Relaxed structures from a DFT study of the aqueous equilibrium [In(H2O)6]³⁺ + C5HF6O2⁻ ⇌ [In(C5HF6O2)(H2O)4]²⁺ + 2 H2O; ligand, in any protonation state: hexafluoroacetylacetonate

They can include metastable forms and fragments. Learned potentials proposed many of the starting structures.

A dissolved species (5 C, 6 F, 9 H, 1 In and 6 O atoms, charge +2, singlet), relaxed in B3LYP-D4 in a continuum of water:
27
pbc="F F F"
In -0.842 0.698 -0.778
F 3.206 1.691 1.62
C 2.376 0.882 2.301
F 3.123 -0.004 2.97
F 1.723 1.635 3.203
C 1.367 0.225 1.331
O 0.684 1.08 0.7
C 1.316 -1.17 1.256
C 0.436 -1.857 0.412
C 0.441 -3.404 0.432
F 0.622 -3.884 -0.809
F -0.746 -3.856 0.875
F 1.395 -3.92 1.216
O -0.414 -1.39 -0.396
H 1.987 -1.748 1.884
O -1.217 2.839 -1.047
O 0.676 0.754 -2.382
O -2.4 0.104 -2.198
O -2.39 0.657 0.798
H -3.23 1.095 0.571
H 0.407 1.193 -3.208
H -2.124 3.128 -0.843
H -2.47 0.665 -2.992
H -2.107 1.038 1.649
H -2.335 -0.814 -2.519
H 1.521 1.163 -2.12
H -1.006 3.198 -1.928

A dissolved species (5 C, 6 F, 11 H, 1 In and 7 O atoms, charge +2, singlet), relaxed in B3LYP-D4 in a continuum of water:
30
pbc="F F F"
In -0.928 -0.445 -0.623
F 2.998 -0.343 3.412
C 1.958 -0.983 2.864
F 1.026 -1.148 3.82
F 2.376 -2.208 2.494
C 1.349 -0.245 1.649
O 0.369 -0.856 1.151
C 1.91 0.968 1.24
C 1.389 1.663 0.145
C 2.011 3.023 -0.245
F 1.105 4.004 -0.077
F 2.366 3.019 -1.542
F 3.095 3.339 0.475
O 0.43 1.335 -0.601
H 2.757 1.378 1.783
O -0.755 0.372 -2.739
O -1.968 -1.962 0.721
O -2.286 0.998 0.342
O -2.8 -1.083 -1.796
O 0.331 -2.027 -1.512
H -0.275 1.218 -2.756
H -1.608 0.53 -3.178
H -2.329 -2.745 0.271
H -1.362 -2.296 1.405
H -2.128 1.929 0.105
H -3.236 0.838 0.208
H -2.673 -1.877 -2.344
H -3.586 -1.263 -1.253
H 0.094 -2.284 -2.421
H 0.373 -2.851 -0.996

A dissolved species (5 C, 6 F, 13 H, 1 In and 8 O atoms, charge +2, singlet), relaxed in B3LYP-D4 in a continuum of water:
33
pbc="F F F"
In 0.007 -0.038 1.165
F 2.307 0.893 -3.882
C 2.433 0.973 -2.551
F 3.501 0.236 -2.196
F 2.708 2.254 -2.242
C 1.177 0.499 -1.783
O 1.323 0.563 -0.535
C 0.061 0.08 -2.512
C -1.114 -0.328 -1.872
C -2.316 -0.78 -2.735
F -3.405 -0.052 -2.432
F -2.608 -2.068 -2.475
F -2.102 -0.668 -4.052
O -1.349 -0.388 -0.641
H 0.104 0.082 -3.598
O 2.073 -0.602 2.018
O -0.171 0.096 3.447
O -1.762 -1.364 1.868
O 0.984 2.035 1.74
O 0.614 -2.142 0.393
O -1.666 1.535 1.219
H 2.76 -0.645 1.332
H 2.414 0.012 2.69
H -1.084 0.18 3.769
H 0.308 0.864 3.802
H -1.486 -2.171 2.335
H -2.263 -1.67 1.093
H 1.768 2.204 1.191
H 0.384 2.778 1.562
H 0.964 -2.734 1.08
H -0.124 -2.625 -0.015
H -2.443 1.264 0.702
H -1.995 1.73 2.113

A dissolved species (5 C, 6 F, 9 H, 1 In and 6 O atoms, charge +2, singlet), relaxed in B3LYP-D4 in a continuum of water:
27
pbc="F F F"
In -1.157 -0.107 0.66
F 0.396 -1.016 -3.826
C 1.239 -1.433 -2.864
F 2.489 -1.25 -3.304
F 1.048 -2.752 -2.7
C 0.938 -0.684 -1.544
O -0.227 -0.92 -1.115
C 1.927 0.137 -0.994
C 1.746 0.86 0.189
C 2.9 1.753 0.704
F 3.266 1.366 1.938
F 2.488 3.03 0.785
F 3.986 1.721 -0.076
O 0.735 0.905 0.943
H 2.878 0.22 -1.512
O -0.477 -1.844 1.832
O -1.848 0.785 2.538
O -3.023 -1.176 0.245
O -1.924 1.623 -0.477
H -3.812 -0.62 0.109
H -2.808 0.939 2.594
H -0.455 -2.69 1.35
H -1.768 1.57 -1.437
H -0.974 -2.011 2.653
H -3.269 -1.848 0.906
H -1.422 1.631 2.767
H -2.872 1.813 -0.366

A dissolved species with 12 outer waters (5 C, 6 F, 33 H, 1 In and 18 O atoms, charge +2, singlet), relaxed in B3LYP-D4 in a continuum of water:
63
pbc="F F F"
In 0.459 -0.241 0.682
F 4.097 0.134 3.839
C 3.161 -0.747 4.237
F 3.789 -1.762 4.844
F 2.392 -0.132 5.153
C 2.299 -1.185 3.029
O 1.744 -0.209 2.46
C 2.23 -2.546 2.712
C 1.482 -3.042 1.636
C 1.501 -4.564 1.362
F 2.093 -4.807 0.177
F 0.246 -5.04 1.29
F 2.153 -5.268 2.296
O 0.772 -2.413 0.808
H 2.784 -3.251 3.325
O 0.377 1.95 0.674
O 2.295 -0.143 -0.51
O -0.807 -0.57 -1.012
O -1.24 -0.401 2.016
H -2.104 -0.088 1.628
H 2.328 -0.86 -1.211
H -0.549 2.301 0.496
H -1.242 0.212 -1.467
H -1.115 0.077 2.894
H -0.54 -1.211 -1.725
H 2.384 0.744 -0.94
H 0.988 2.307 -0.028
O -2.103 1.368 -2.202
H -1.66 1.729 -3.013
H -2.122 2.079 -1.527
O -0.84 2.198 -4.436
H -1.331 2.836 -4.975
H 0.009 2.646 -4.215
O -3.974 -0.533 -1.577
H -4.866 -0.385 -1.926
H -3.409 0.169 -1.98
O -3.515 0.503 0.932
H -4.303 0.489 1.496
H -3.775 0.073 0.079
O -0.402 -2.395 -2.918
H -1.315 -2.743 -2.728
H -0.453 -2.013 -3.808
O 2.296 -2.195 -2.172
H 2.782 -2.097 -3.005
H 1.365 -2.366 -2.435
O 1.577 3.371 -3.701
H 2.28 3.14 -4.331
H 1.529 4.341 -3.733
O -2.101 2.724 0.207
H -2.704 2.027 0.567
H -2.426 3.574 0.54
O -2.952 -3.038 -2.282
H -3.332 -2.168 -2.011
H -3.013 -3.596 -1.492
O 0.872 2.768 3.332
H 0.574 3.685 3.428
H 0.766 2.564 2.377
O -0.802 0.841 4.298
H -0.227 1.603 4.032
H -1.597 1.237 4.684
O 2.218 2.488 -1.188
H 1.993 2.822 -2.092
H 2.98 3.009 -0.894

A dissolved species with 12 outer waters (5 C, 6 F, 37 H, 1 In and 20 O atoms, charge +2, singlet), relaxed in B3LYP-D4 in a continuum of water:
69
pbc="F F F"
In 0.021 0.021 -0.656
F 3.691 0.062 -4.722
C 3.303 0.763 -3.646
F 4.228 0.602 -2.695
F 3.301 2.069 -3.993
C 1.896 0.353 -3.146
O 1.742 0.495 -1.903
C 0.975 -0.059 -4.111
C -0.359 -0.373 -3.808
C -1.275 -0.829 -4.973
F -2.511 -0.333 -4.828
F -1.375 -2.175 -4.971
F -0.823 -0.459 -6.18
O -0.93 -0.368 -2.695
H 1.303 -0.12 -5.145
O 1.116 -0.982 1.077
O -1.88 1.137 2.427
O -1.82 -0.477 0.352
O 0.958 1.777 0.502
O 0.41 -2.187 -1.238
O -1.139 1.882 -1.248
H 2.086 -1.091 0.865
H 1.05 -0.449 1.916
H -1.749 1.975 1.914
H -1.02 0.949 2.868
H -1.911 0.071 1.192
H -1.967 -1.437 0.587
H 1.958 1.659 0.565
H 0.64 1.757 1.421
H 0.65 -2.69 -0.443
H -0.409 -2.651 -1.588
H -1.911 1.662 -1.793
H -1.477 2.438 -0.488
O 3.653 -1.26 0.281
H 4.255 -1.816 0.798
H 3.553 -1.7 -0.605
O -1.854 -3.419 -1.828
H -2.102 -3.452 -0.875
H -1.765 -4.344 -2.106
O -4.163 2.147 3.618
H -3.36 1.682 3.284
H -4.881 1.5 3.543
O -2.212 -3.065 0.878
H -2.995 -3.288 1.404
H -1.425 -3.287 1.437
O -4.277 4.151 1.719
H -4.319 3.478 2.443
H -4.339 5.009 2.164
O 3.09 -2.375 -2.135
H 3.333 -3.306 -2.243
H 2.117 -2.378 -2.012
O 3.575 1.479 0.562
H 3.724 0.509 0.463
H 3.978 1.716 1.411
O 0.037 -1.923 4.738
H -0.857 -1.941 5.114
H -0.001 -2.513 3.948
O 0.085 -3.265 2.309
H 0.542 -2.527 1.841
H 0.669 -4.034 2.225
O 0.599 0.33 3.362
H 0.408 -0.437 3.968
H 1.241 0.889 3.824
O -1.827 3.34 0.853
H -2.681 3.777 1.095
H -1.106 4.008 0.881
O 0.584 4.638 0.518
H 0.876 3.708 0.422
H 1.073 4.975 1.283
